Relaxed structures: Fm-3m KBr(100) on Pm-3m Mg3NF3(100)

4 cells of KBr(100) on 5 of Mg3NF3(100), with [01-1] along [012]; the film is strained by +1.0% and +1.0% in the plane and +0.1% along its normal. The learned potential PET-MAD placed the film on the substrate, for up to three pairs of terminations. DFT then relaxed up to 6 Å on each side of the interface, with the rest of the substrate held and the rest of the film rigid, and the same atoms of each slab alone.

The interface (24 Br, 75 F, 24 K, 75 Mg and 25 N atoms), relaxed in r2SCAN+rVV10:
223
Lattice="4.1812 8.3625 0 -8.3625 4.1812 0 0 0 51.84" pbc="T T F"
F -4.186 4.178 6.8
F -0.005 4.178 6.8
F -4.186 8.36 6.8
F -0.005 8.36 6.8
F 4.177 8.36 6.8
N -2.096 2.088 7.048
Mg -0.005 2.087 7.01
Mg -6.277 4.178 7.01
Mg -2.096 4.178 7.01
Mg 2.086 4.178 7.01
N -6.277 6.269 7.048
Mg -4.186 6.269 7.01
N -2.096 6.269 7.048
Mg -0.005 6.269 7.01
N 2.085 6.269 7.048
Mg -2.096 8.359 7.01
Mg 2.086 8.359 7.01
Mg -4.186 10.45 7.01
Mg -0.005 10.45 7.01
N -2.096 10.45 7.048
Mg -2.095 2.088 9.14
F -0.003 2.087 9.147
F -6.277 4.179 9.148
F -2.095 4.179 9.148
F 2.086 4.179 9.148
Mg -6.276 6.269 9.14
F -4.184 6.269 9.147
Mg -2.095 6.269 9.14
F -0.003 6.269 9.147
Mg 2.086 6.269 9.14
F -2.096 8.36 9.148
F 2.086 8.36 9.148
F -4.184 10.45 9.147
F -0.003 10.45 9.147
Mg -2.095 10.45 9.14
N -2.091 2.09 11.249
Mg -0.001 2.089 11.242
Mg -6.272 4.18 11.241
Mg -2.091 4.18 11.241
Mg 2.09 4.18 11.241
N -6.272 6.271 11.249
Mg -4.182 6.27 11.242
N -2.091 6.271 11.249
Mg -0.001 6.27 11.242
N 2.09 6.271 11.249
Mg -2.091 8.361 11.241
Mg 2.091 8.361 11.241
Mg -4.182 10.451 11.242
N -2.091 10.452 11.249
Mg -0.001 10.451 11.242
F 0 0 11.254
F -4.182 4.181 11.254
F 0 4.181 11.254
F -4.182 8.362 11.254
F 0 8.362 11.254
F -4.181 2.091 13.344
Mg -2.091 2.091 13.344
F 0 2.091 13.344
F -6.272 4.181 13.344
F -2.091 4.181 13.344
F 2.091 4.181 13.344
Mg -6.272 6.272 13.344
F -4.181 6.272 13.344
Mg -2.091 6.272 13.344
F 0 6.272 13.344
Mg 2.091 6.272 13.344
F -2.091 8.363 13.344
F 2.091 8.362 13.344
F -4.181 10.453 13.344
Mg -2.091 10.453 13.344
F 0 0 15.435
Mg -4.181 2.091 15.435
N -2.091 2.091 15.435
Mg 0 2.091 15.435
Mg -6.272 4.181 15.435
F -4.181 4.181 15.435
Mg -2.091 4.181 15.435
F 0 4.181 15.435
Mg 2.091 4.181 15.435
N -6.272 6.272 15.435
Mg -4.181 6.272 15.435
N -2.091 6.272 15.435
Mg 0 6.272 15.435
N 2.091 6.272 15.435
F -4.181 8.362 15.435
Mg -2.091 8.363 15.435
F 0 8.363 15.435
Mg 2.091 8.362 15.435
Mg -4.181 10.453 15.435
N -2.091 10.453 15.435
F -4.181 2.091 17.525
Mg -2.091 2.091 17.525
F 0 2.091 17.525
F -6.272 4.181 17.525
F -2.091 4.181 17.525
F 2.091 4.181 17.525
Mg -6.272 6.272 17.525
F -4.181 6.272 17.525
Mg -2.091 6.272 17.525
F 0 6.272 17.525
Mg 2.091 6.272 17.525
F -2.091 8.363 17.525
F 2.091 8.362 17.525
F -4.181 10.453 17.525
Mg -2.091 10.453 17.525
F 0 0 19.616
Mg -4.181 2.091 19.616
N -2.091 2.091 19.616
Mg 0 2.091 19.616
Mg -6.272 4.181 19.616
F -4.181 4.181 19.616
Mg -2.091 4.181 19.616
F 0 4.181 19.616
Mg 2.091 4.181 19.616
N -6.272 6.272 19.616
Mg -4.181 6.272 19.616
N -2.091 6.272 19.616
Mg 0 6.272 19.616
N 2.091 6.272 19.616
F -4.181 8.362 19.616
Mg -2.091 8.363 19.616
F 0 8.363 19.616
Mg 2.091 8.362 19.616
Mg -4.181 10.453 19.616
N -2.091 10.453 19.616
F -4.179 2.09 21.734
Mg -2.101 2.095 21.723
F -0.014 2.091 21.7
F -6.272 4.168 21.7
F -2.09 4.181 21.737
F 2.09 4.195 21.699
Mg -6.272 6.272 21.676
F -4.168 6.273 21.699
Mg -2.08 6.268 21.722
F -0.001 6.274 21.733
Mg 2.095 6.283 21.722
F -2.089 8.365 21.733
F 2.09 8.362 21.734
Mg -2.094 10.443 21.723
F -4.181 10.454 21.738
N -6.271 6.273 23.713
N -2.073 2.084 23.842
Mg 0.002 2.093 23.772
Mg -6.273 4.183 23.771
F -4.172 4.175 23.808
F -0.008 4.189 23.808
Mg -4.182 6.271 23.769
N -2.107 6.28 23.839
Mg -0.02 6.279 23.849
N 2.084 6.256 23.839
Mg -6.27 8.362 23.771
F -4.174 8.372 23.807
F 0 8.364 23.796
F 4.175 8.355 23.808
N -2.083 10.471 23.841
Mg -4.16 2.086 23.852
Mg -2.09 4.182 23.885
Mg 2.085 8.343 23.851
Mg -2.084 8.384 23.851
Mg -4.181 10.454 23.885
Mg -6.269 6.273 25.704
Mg -1.978 2.018 25.913
F 0.08 2.11 25.866
F -6.288 4.261 25.863
Mg 2.016 6.163 25.909
F -4.256 6.253 25.861
Mg -2.201 6.345 25.908
F -0.081 6.348 25.945
F -6.253 8.287 25.865
F 2.016 8.281 25.947
F -2.017 8.443 25.948
Mg -2.02 10.566 25.912
F 0.081 10.381 25.95
F -2.094 4.184 26.068
F -4.183 10.454 26.068
K -0.01 8.363 27.912
Br -1.188 1.216 28.693
Br -5.408 3.014 28.694
Br 1.19 5.351 28.695
Br -3.032 7.161 28.697
K -2.127 4.184 28.773
K -4.195 10.444 28.773
K -6.302 6.279 28.898
Br -0.026 8.369 31.949
K -1.129 1.04 31.967
K -5.243 3.084 31.969
Br -2.118 4.186 31.997
K 1.008 5.29 31.966
Br -6.299 6.277 32.011
K -3.105 7.333 31.968
Br -4.207 10.459 31.997
Br -1.073 1.051 35.24
Br -5.254 3.142 35.24
K -2.118 4.187 35.24
Br 1.018 5.232 35.24
K -6.299 6.278 35.24
Br -3.164 7.323 35.24
K -0.028 8.368 35.24
K -4.209 10.459 35.24
K -1.073 1.051 38.515
K -5.254 3.142 38.515
Br -2.118 4.187 38.515
K 1.018 5.232 38.515
Br -6.299 6.278 38.515
K -3.164 7.323 38.515
Br -0.028 8.368 38.515
Br -4.209 10.459 38.515
Br -1.078 1.05 41.785
Br -5.259 3.141 41.785
K -2.107 4.195 41.796
Br 1.012 5.232 41.785
K -6.288 6.286 41.796
Br -3.169 7.322 41.785
K -0.016 8.377 41.796
K -4.197 10.467 41.796
K -1.073 1.051 45.047
K -5.254 3.142 45.047
K 1.018 5.232 45.047
K -3.163 7.323 45.047
Br -2.119 4.186 45.065
Br -6.3 6.277 45.065
Br -0.028 8.367 45.065
Br -4.209 10.458 45.065

The strained slab of Fm-3m KBr(100) alone (24 Br and 24 K atoms), relaxed in r2SCAN+rVV10:
48
Lattice="4.1812 8.3625 0 -8.3625 4.1812 0 0 0 30.24" pbc="T T F"
Br -1.084 1.057 6.938
Br -5.27 3.142 6.938
Br 1.011 5.237 6.939
Br -3.172 7.319 6.937
K -2.126 4.185 6.973
K -6.31 6.278 6.968
K -0.035 8.367 6.959
K -4.215 10.458 6.973
K -1.083 1.047 10.196
K -5.256 3.134 10.198
Br -2.126 4.189 10.22
K 1.01 5.236 10.197
Br -6.306 6.279 10.215
K -3.163 7.325 10.196
Br -0.034 8.37 10.218
Br -4.216 10.461 10.22
Br -1.08 1.052 13.478
Br -5.261 3.142 13.478
K -2.125 4.187 13.478
Br 1.011 5.233 13.478
K -6.306 6.278 13.478
Br -3.171 7.323 13.478
K -0.035 8.369 13.478
K -4.216 10.459 13.478
K -1.08 1.052 16.753
K -5.261 3.142 16.753
Br -2.125 4.187 16.753
K 1.011 5.233 16.753
Br -6.306 6.278 16.753
K -3.171 7.323 16.753
Br -0.035 8.369 16.753
Br -4.216 10.459 16.753
Br -1.085 1.051 20.023
Br -5.266 3.141 20.023
K -2.114 4.196 20.034
Br 1.005 5.232 20.023
K -6.295 6.286 20.034
Br -3.176 7.322 20.023
K -0.023 8.377 20.034
K -4.204 10.467 20.034
K -1.08 1.052 23.285
K -5.261 3.142 23.285
Br -2.126 4.186 23.303
K 1.011 5.233 23.285
Br -6.307 6.277 23.303
K -3.17 7.323 23.285
Br -0.035 8.367 23.303
Br -4.216 10.458 23.303

The interface (24 Br, 75 F, 24 K, 75 Mg and 25 N atoms), relaxed in r2SCAN+rVV10:
223
Lattice="4.1812 8.3625 0 -8.3625 4.1812 0 0 0 51.84" pbc="T T F"
Mg -2.095 2.087 6.745
F -0.005 2.088 6.676
F -6.278 4.179 6.675
F -2.097 4.179 6.675
F 2.084 4.179 6.675
Mg -6.276 6.268 6.745
F -4.186 6.27 6.676
Mg -2.095 6.268 6.745
F -0.005 6.27 6.676
Mg 2.087 6.268 6.745
F -2.097 8.361 6.675
F 2.084 8.361 6.675
Mg -2.095 10.449 6.745
F -4.186 10.451 6.676
F -0.005 10.451 6.676
N -2.094 2.088 8.798
Mg -0.004 2.087 8.772
Mg -6.277 4.179 8.77
F -4.185 4.179 8.809
Mg -2.096 4.179 8.77
F -0.004 4.179 8.809
Mg 2.085 4.179 8.77
N -6.275 6.269 8.798
Mg -4.185 6.269 8.772
N -2.094 6.269 8.798
Mg -0.004 6.269 8.772
N 2.087 6.269 8.798
F -4.185 8.361 8.809
Mg -2.096 8.36 8.77
F -0.004 8.36 8.809
Mg 2.085 8.36 8.77
F 4.178 8.361 8.809
Mg -4.185 10.45 8.772
Mg -0.004 10.45 8.772
N -2.094 10.451 8.798
Mg -2.092 2.089 10.889
F -0.002 2.089 10.889
F -6.276 4.18 10.89
F -2.094 4.18 10.89
F 2.087 4.18 10.89
Mg -6.273 6.271 10.889
F -4.183 6.27 10.889
Mg -2.092 6.271 10.889
F -0.002 6.271 10.889
Mg 2.089 6.271 10.889
F -2.094 8.361 10.89
F 2.087 8.361 10.89
F -4.183 10.452 10.889
Mg -2.092 10.452 10.889
F -0.002 10.452 10.889
F 0 0 12.985
Mg -4.181 2.091 12.985
N -2.091 2.091 12.985
Mg 0 2.091 12.985
Mg -6.272 4.181 12.985
F -4.181 4.181 12.985
Mg -2.091 4.181 12.985
F 0 4.181 12.985
Mg 2.091 4.181 12.985
N -6.272 6.272 12.985
Mg -4.181 6.272 12.985
N -2.091 6.272 12.985
Mg 0 6.272 12.985
N 2.091 6.272 12.985
F -4.181 8.362 12.985
Mg -2.091 8.363 12.985
F 0 8.363 12.985
Mg 2.091 8.362 12.985
Mg -4.181 10.453 12.985
N -2.091 10.453 12.985
F -4.181 2.091 15.075
Mg -2.091 2.091 15.075
F 0 2.091 15.075
F -6.272 4.181 15.075
F -2.091 4.181 15.075
F 2.091 4.181 15.075
Mg -6.272 6.272 15.075
F -4.181 6.272 15.075
Mg -2.091 6.272 15.075
F 0 6.272 15.075
Mg 2.091 6.272 15.075
F -2.091 8.363 15.075
F 2.091 8.362 15.075
F -4.181 10.453 15.075
Mg -2.091 10.453 15.075
F 0 0 17.166
Mg -4.181 2.091 17.166
N -2.091 2.091 17.166
Mg 0 2.091 17.166
Mg -6.272 4.181 17.166
F -4.181 4.181 17.166
Mg -2.091 4.181 17.166
F 0 4.181 17.166
Mg 2.091 4.181 17.166
N -6.272 6.272 17.166
Mg -4.181 6.272 17.166
N -2.091 6.272 17.166
Mg 0 6.272 17.166
N 2.091 6.272 17.166
F -4.181 8.362 17.166
Mg -2.091 8.363 17.166
F 0 8.363 17.166
Mg 2.091 8.362 17.166
Mg -4.181 10.453 17.166
N -2.091 10.453 17.166
F -4.181 2.091 19.257
Mg -2.091 2.091 19.257
F 0 2.091 19.257
F -6.272 4.181 19.257
F -2.091 4.181 19.257
F 2.091 4.181 19.257
Mg -6.272 6.272 19.257
F -4.181 6.272 19.257
Mg -2.091 6.272 19.257
F 0 6.272 19.257
Mg 2.091 6.272 19.257
F -2.091 8.363 19.257
F 2.091 8.362 19.257
F -4.181 10.453 19.257
Mg -2.091 10.453 19.257
Mg -4.173 2.09 21.349
Mg -6.271 4.188 21.349
F -4.178 8.368 21.35
Mg -2.09 8.356 21.349
Mg -4.187 10.454 21.349
N -2.09 10.453 21.348
N -2.085 2.09 21.361
Mg 0.005 2.091 21.372
F -8.356 4.179 21.351
F -4.183 4.176 21.35
Mg -2.09 4.177 21.372
F 0.001 4.181 21.39
Mg 2.091 4.186 21.371
N -6.271 6.277 21.36
Mg -4.181 6.272 21.354
N -2.091 6.267 21.36
Mg -0.004 6.272 21.371
N 2.087 6.273 21.36
F -0.005 8.365 21.35
Mg 2.091 8.363 21.354
F -6.249 4.195 23.45
F -4.18 6.273 23.427
F 2.092 8.363 23.427
F -4.193 10.475 23.45
Mg -2.089 10.452 23.417
Mg -2.089 2.021 23.479
F 0.007 2.055 23.478
F -2.125 4.175 23.476
Mg -6.202 6.274 23.478
Mg -2.159 6.273 23.478
F -0.005 6.309 23.474
Mg 2.092 6.341 23.477
F -2.111 8.349 23.452
F -6.234 8.369 23.476
F 0.015 10.431 23.452
Mg -0.003 2.104 25.537
Mg -6.24 4.165 25.526
Mg -2.077 4.187 25.531
F 0.001 4.182 25.487
Mg 2.079 4.176 25.534
Mg 0.008 6.26 25.528
Mg -2.118 8.38 25.537
Mg -0.016 10.424 25.533
Mg -4.163 10.484 25.53
N -2.09 10.454 25.463
N -2.103 2.089 25.602
N -6.267 6.258 25.599
N -2.089 6.287 25.599
N 2.107 6.273 25.596
F -8.331 4.191 25.911
F -4.17 4.153 25.905
F -4.188 8.392 25.924
F -0.026 8.354 25.917
Mg -4.178 6.271 25.959
Mg 2.093 8.362 25.959
K -3.075 3.067 28.804
Br 0.031 4.153 28.797
K -7.249 5.225 28.806
Br -4.16 6.246 28.8
K -1.063 7.259 28.802
Br 2.117 8.339 28.8
K -5.224 9.425 28.804
Br -2.055 10.419 28.986
Br -3.094 3.108 32.071
K 0.031 4.148 32.075
Br -7.291 5.204 32.071
K -4.153 6.24 32.088
Br -1.013 7.271 32.07
K 2.118 8.331 32.088
Br -5.207 9.374 32.07
K -2.058 10.419 32.137
K -3.108 3.102 35.348
Br 0.028 4.147 35.348
K -7.289 5.192 35.348
Br -4.153 6.238 35.348
K -1.017 7.283 35.348
Br 2.119 8.328 35.348
K -5.198 9.374 35.348
Br -2.062 10.419 35.348
Br -3.108 3.102 38.623
K 0.028 4.147 38.623
Br -7.289 5.192 38.623
K -4.153 6.238 38.623
Br -1.017 7.283 38.623
K 2.119 8.328 38.623
Br -5.198 9.374 38.623
K -2.062 10.419 38.623
K -3.096 3.11 41.904
Br 0.023 4.146 41.892
K -7.277 5.201 41.904
Br -4.158 6.237 41.892
K -1.006 7.291 41.904
Br 2.114 8.328 41.892
K -5.187 9.382 41.904
Br -2.068 10.418 41.892
Br -3.108 3.101 45.173
K 0.029 4.147 45.155
Br -7.289 5.191 45.173
K -4.153 6.238 45.155
Br -1.018 7.282 45.173
K 2.119 8.329 45.155
Br -5.199 9.373 45.173
K -2.062 10.419 45.155
